Relaxed point defects in Ta2O5 (I41/amd)

Each is one defect in a periodic cell, named by the atoms that it adds and removes. Nearby atoms may have rearranged, and its site needn't be the most stable one. Unless it was free, the lattice is the bulk crystal's, which may come from another functional.

One interstitial O atom (O91Ta36, charge -1, atomic moments summing to 0.9 μB), loosely relaxed in r2SCAN:
127
Lattice="11.5537 0 0 0 11.5537 0 5.7768 5.7768 13.0227" pbc="T T T"
O 3.847 3.851 -0.001
O 0.019 7.679 -0.001
O 3.837 7.665 0.001
O 8.645 10.603 0
O 3.886 11.529 0.03
O 0.072 11.554 0.008
Ta 7.694 11.52 1.637
O 1.941 3.827 1.929
Ta 3.865 3.838 1.902
Ta 7.711 3.808 1.878
O 9.642 3.841 1.9
O 5.785 3.865 1.893
Ta 11.566 3.853 1.901
O 1.923 7.691 1.929
Ta 3.852 7.667 1.906
O 5.774 7.686 1.907
Ta 7.709 7.673 1.891
O 9.635 7.652 1.907
Ta 11.554 7.683 1.901
Ta 3.905 11.523 1.927
Ta 11.594 11.552 1.905
O 9.623 11.69 1.853
O 1.939 11.547 1.96
O 5.785 11.395 2.061
O 3.895 1.904 2.424
O 7.688 1.903 2.386
O 11.578 1.929 2.431
O 7.708 5.745 2.423
O 3.853 5.756 2.431
O 11.57 5.765 2.427
O 3.818 9.59 2.439
O 7.723 9.594 2.372
O 11.522 9.625 2.411
O 7.74 11.53 4.016
O 3.866 3.835 4.1
O 7.708 3.822 4.065
O 11.561 3.849 4.103
O 3.858 7.673 4.109
O 7.703 7.681 4.068
O 11.558 7.688 4.095
O 3.839 11.534 4.117
O 11.537 11.544 4.085
Ta 7.698 9.636 4.534
Ta 7.711 13.42 4.539
Ta 7.712 5.747 4.6
O 5.784 5.757 4.613
O 9.641 5.764 4.605
O 13.489 5.76 4.582
Ta 3.846 9.599 4.61
O 5.775 9.611 4.583
O 9.628 9.594 4.587
Ta 11.545 9.615 4.606
O 13.473 9.611 4.595
Ta 3.86 13.461 4.615
O 5.784 13.452 4.6
O 9.638 13.484 4.593
Ta 11.559 13.477 4.608
O 13.486 13.469 4.588
Ta 3.859 5.753 4.661
Ta 11.566 5.768 4.655
O 7.722 5.754 6.511
O 11.599 5.765 6.546
O 3.861 9.613 6.51
O 7.709 9.643 6.469
O 11.549 9.623 6.506
O 7.71 13.43 6.475
O 3.852 13.48 6.515
O 11.566 13.462 6.51
O 3.832 5.766 6.552
O 3.894 3.847 8.434
O 7.725 3.835 8.416
O 11.559 3.837 8.426
Ta 7.733 5.764 8.421
O 3.879 7.699 8.437
O 7.732 7.692 8.408
O 11.589 7.692 8.42
Ta 3.881 9.628 8.41
Ta 7.727 9.618 8.36
Ta 11.573 9.615 8.405
O 7.728 11.54 8.438
O 11.572 11.542 8.433
O 3.879 11.556 8.425
Ta 3.866 13.484 8.415
Ta 7.712 13.464 8.365
Ta 11.557 13.47 8.413
Ta 3.844 5.777 8.486
Ta 11.614 5.764 8.481
O 5.811 9.617 8.912
O 9.648 9.609 8.92
O 13.503 9.636 8.902
O 5.795 13.471 8.925
O 9.634 13.468 8.918
O 13.492 13.491 8.935
O 13.507 5.736 9.005
O 5.803 5.772 8.954
O 9.662 5.767 8.956
O 7.739 5.767 10.598
O 11.581 5.787 10.636
O 15.442 5.751 10.65
O 7.727 9.622 10.589
O 11.579 9.581 10.596
O 15.446 9.657 10.582
O 7.718 13.459 10.594
O 11.554 13.451 10.589
O 15.412 13.506 10.61
O 13.645 7.692 10.956
Ta 5.809 5.764 11.13
Ta 9.673 5.762 11.143
O 5.801 7.7 11.113
O 9.624 7.69 11.127
Ta 5.813 9.62 11.114
Ta 9.642 9.608 11.118
Ta 13.511 9.574 11.093
O 9.662 11.534 11.092
O 13.495 11.537 11.059
O 5.797 11.552 11.09
Ta 13.482 13.438 11.116
Ta 5.797 13.472 11.12
Ta 9.627 13.461 11.119
O 5.836 15.393 11.113
O 9.648 15.386 11.122
O 13.351 15.406 11.161
Ta 13.514 5.785 11.383
O 12.758 6.505 13.021
O 5.809 9.638 13.02
O 13.501 9.59 12.991
O 13.475 13.405 13.012

One interstitial O atom (O181Ta72, charge -2), relaxed in r2SCAN:
253
Lattice="-9.6281 -1.9256 -13.0227 -1.9256 -9.6281 13.0227 -5.7768 9.6281 13.0227" pbc="T T T"
Ta -9.706 -1.912 -11.093
O -9.629 -1.921 -8.897
Ta -9.638 -3.855 -8.409
Ta -9.619 0.012 -8.39
O -9.624 -3.864 -6.513
O -9.603 0.013 -6.494
O -9.624 -5.782 -4.597
Ta -9.642 -3.854 -4.61
O -9.628 -1.928 -4.613
O -5.826 -1.931 -4.593
Ta -9.598 -0.002 -4.583
O -9.627 1.928 -4.585
Ta -5.732 -0.002 -4.546
O -11.564 -3.856 -4.1
O -7.718 -3.86 -4.091
O -11.544 -0.003 -4.09
O -7.696 0.003 -4.047
O -9.618 -7.733 -2.431
O -5.804 -3.906 -2.445
O -9.639 -3.835 -2.434
O -9.623 -0.02 -2.417
O -5.771 0.044 -2.397
O -13.478 3.822 -2.424
O -4.044 -1.906 -2.045
Ta -11.541 -7.723 -1.902
O -11.501 -5.784 -1.903
O -7.75 -5.782 -1.901
Ta -11.572 -3.867 -1.904
Ta -7.716 -3.846 -1.901
O -11.564 -1.934 -1.916
O -7.702 -1.925 -1.899
Ta -11.539 -0.012 -1.907
Ta -7.66 0.014 -1.872
O -11.534 1.921 -1.911
O -7.768 1.933 -1.883
Ta -11.557 3.844 -1.901
Ta -3.847 -0.009 -1.555
O -11.548 -7.717 0.001
O -7.707 -3.852 0.001
O -11.578 -3.848 -0.001
O -3.865 -3.794 -0.03
O -2.991 -0.816 -0.001
O -11.535 -0.008 -0.001
O -7.639 -0.015 0.035
O -0.054 0.01 0.035
O -4.701 0.806 0
O -11.556 3.845 0.002
Ta -3.845 -0.002 1.56
Ta -11.54 -7.7 1.905
Ta -7.682 -7.716 1.907
O -9.615 -7.646 1.907
Ta -11.568 -3.851 1.9
O -9.639 -3.898 1.907
Ta -7.71 -3.861 1.904
O -13.489 -3.833 1.921
O -5.782 -3.847 1.906
Ta -3.849 -3.813 1.875
O -13.457 -0.017 1.929
Ta -11.489 -0.002 1.896
O -9.6 0.016 1.93
Ta -7.613 -0.014 1.928
O -9.624 3.833 1.921
O -13.479 3.886 1.924
Ta -11.551 3.852 1.903
Ta -7.692 3.857 1.904
O -13.505 7.692 1.943
O -5.748 -0.183 2.068
O -1.947 0.19 2.061
O -11.498 -9.604 2.449
O -11.577 -5.773 2.434
O -7.68 -5.782 2.437
O -11.53 -1.927 2.426
O -7.76 -1.947 2.444
O -3.809 -1.916 2.387
O -11.563 1.926 2.418
O -7.636 1.918 2.418
O -3.891 1.917 2.391
O -15.469 5.786 2.418
O -11.542 5.78 2.427
O -3.851 -3.842 4.048
O -11.54 -7.691 4.1
O -7.694 -7.708 4.105
O -7.708 -3.861 4.092
O -11.561 -3.849 4.094
O -11.537 -0.002 4.096
O -7.705 -0.003 4.122
O -3.843 0.001 4.128
O -15.396 3.847 4.08
O -11.55 3.849 4.089
O -3.851 3.843 4.051
O -7.699 3.853 4.08
O -11.56 7.706 4.107
O -9.618 -9.611 4.607
O -13.48 -5.778 4.617
Ta -11.553 -5.772 4.617
O -9.626 -5.77 4.598
Ta -7.698 -5.785 4.611
O -5.772 -5.77 4.612
Ta -3.845 -5.749 4.584
O -5.784 -1.962 4.585
O -1.928 -1.965 4.608
O -13.483 -1.928 4.595
Ta -11.559 -1.925 4.618
O -9.635 -1.947 4.629
Ta -7.707 -1.938 4.618
Ta -3.857 -1.883 4.553
Ta -15.397 1.916 4.602
O -13.468 1.93 4.6
Ta -11.543 1.923 4.609
O -9.618 1.944 4.569
Ta -7.688 1.929 4.617
Ta -3.838 1.883 4.558
O -5.771 1.956 4.616
O -1.914 1.972 4.597
O -13.485 5.76 4.571
Ta -11.56 5.778 4.608
O -9.632 5.77 4.606
Ta -7.705 5.785 4.601
Ta -7.698 -9.632 4.659
O -7.675 -9.642 6.54
O -11.542 -5.775 6.519
O -7.702 -5.764 6.514
O -3.829 -5.756 6.495
O -11.576 -1.917 6.519
O -7.697 -1.944 6.52
O -3.869 -1.906 6.485
O -15.393 1.923 6.505
O -11.527 1.906 6.509
O -7.712 1.938 6.516
O -3.831 1.91 6.491
O -11.575 5.781 6.506
O -7.7 5.756 6.505
O -7.74 -7.703 8.407
O -3.811 -7.698 8.42
Ta -11.551 -5.778 8.421
Ta -7.697 -5.782 8.41
Ta -3.831 -5.774 8.391
O -15.401 -3.861 8.426
O -11.554 -3.851 8.424
O -3.836 -3.848 8.414
Ta -15.434 -1.933 8.429
Ta -11.571 -1.926 8.422
Ta -7.711 -1.927 8.42
Ta -3.862 -1.926 8.371
O -15.398 -0.007 8.41
O -11.561 0 8.439
O -7.709 -0.001 8.42
Ta -15.391 1.919 8.406
Ta -11.541 1.927 8.413
Ta -7.689 1.929 8.419
Ta -3.832 1.92 8.378
O -11.573 3.847 8.397
O -3.847 3.844 8.437
O -7.695 3.853 8.448
Ta -11.573 5.779 8.409
Ta -7.706 5.784 8.402
Ta -3.854 5.767 8.401
O -7.676 7.701 8.394
O -7.721 -3.856 8.454
O -3.843 -0.003 8.455
O -5.774 -9.631 8.9
O -13.48 -5.779 8.932
O -9.626 -5.773 8.946
O -5.767 -5.782 8.904
O -1.909 -5.777 8.924
O -13.491 -1.933 8.941
O -9.638 -1.919 8.934
O -5.779 -1.937 8.92
O -13.47 1.922 8.932
O -9.623 1.935 8.932
O -5.764 1.914 8.919
O -9.637 5.777 8.905
O -5.778 5.77 8.934
O -3.854 -9.683 10.62
O -11.554 -5.753 10.601
O -7.686 -5.844 10.606
O -3.823 -5.73 10.576
O -3.855 -1.955 10.601
O -15.411 -1.916 10.607
O -11.56 -1.94 10.605
O -7.704 -1.917 10.598
O -11.548 1.95 10.601
O -7.694 1.911 10.594
O -3.843 1.933 10.603
O -7.715 5.838 10.6
O -5.581 -7.735 10.981
O -1.927 -7.715 11.115
Ta -5.752 -5.864 11.095
Ta -9.623 -5.764 11.125
O -13.489 -3.856 11.115
O -5.787 -3.883 11.093
O -9.598 -3.845 11.107
Ta -5.778 -1.99 11.12
Ta -13.503 -1.929 11.126
Ta -9.638 -1.896 11.125
O -13.458 -0.003 11.102
O -9.639 0.014 11.099
O -5.767 -0.021 11.098
Ta -13.468 1.926 11.126
Ta -5.753 1.88 11.118
Ta -9.613 1.974 11.126
O -5.808 3.838 11.097
O -9.618 3.874 11.097
Ta -5.779 5.747 11.121
Ta -9.644 5.848 11.097
O -5.709 7.685 11.138
O -9.636 -5.759 13.026
O -5.755 -5.838 12.991
O -13.509 -1.922 13.029
O -9.645 -1.911 13.026
O -5.784 -1.949 13.019
O -13.459 1.905 13.026
O -9.611 1.938 13.023
O -5.75 1.908 13.02
O -5.765 5.748 13.023
Ta -5.772 -5.82 14.898
O -3.844 -5.775 14.93
O -7.699 -5.707 14.915
Ta -13.535 -1.918 14.929
O -11.574 -1.91 14.945
Ta -9.666 -1.905 14.93
O -7.717 -1.934 14.939
Ta -5.8 -1.945 14.924
O -11.541 1.922 14.941
Ta -9.597 1.937 14.93
O -7.682 1.941 14.94
Ta -5.73 1.909 14.923
O -7.7 5.715 14.919
Ta -5.781 5.77 14.923
O -5.762 -3.856 15.44
O -13.501 0.002 15.446
O -9.62 0.009 15.444
O -5.785 -0.007 15.448
O -5.744 3.845 15.446
O -9.639 3.856 15.44
O -9.653 -3.842 15.453
O -9.635 -1.916 17.127
O -5.782 -1.937 17.114
O -9.617 1.936 17.118
O -5.768 1.918 17.12
O -7.705 -3.853 17.613
Ta -5.778 -3.881 17.613
O -11.551 0.008 17.588
O -7.704 0.001 17.602
Ta -5.785 -0.018 17.64
O -7.692 3.863 17.608
Ta -9.63 0.017 17.668
O -5.79 -3.881 19.527
O -5.801 -0.019 19.54
O -9.637 0.016 19.552
Ta -9.667 0.005 21.489
O -7.707 -0.011 21.99
Ta -7.745 -0.031 24.175
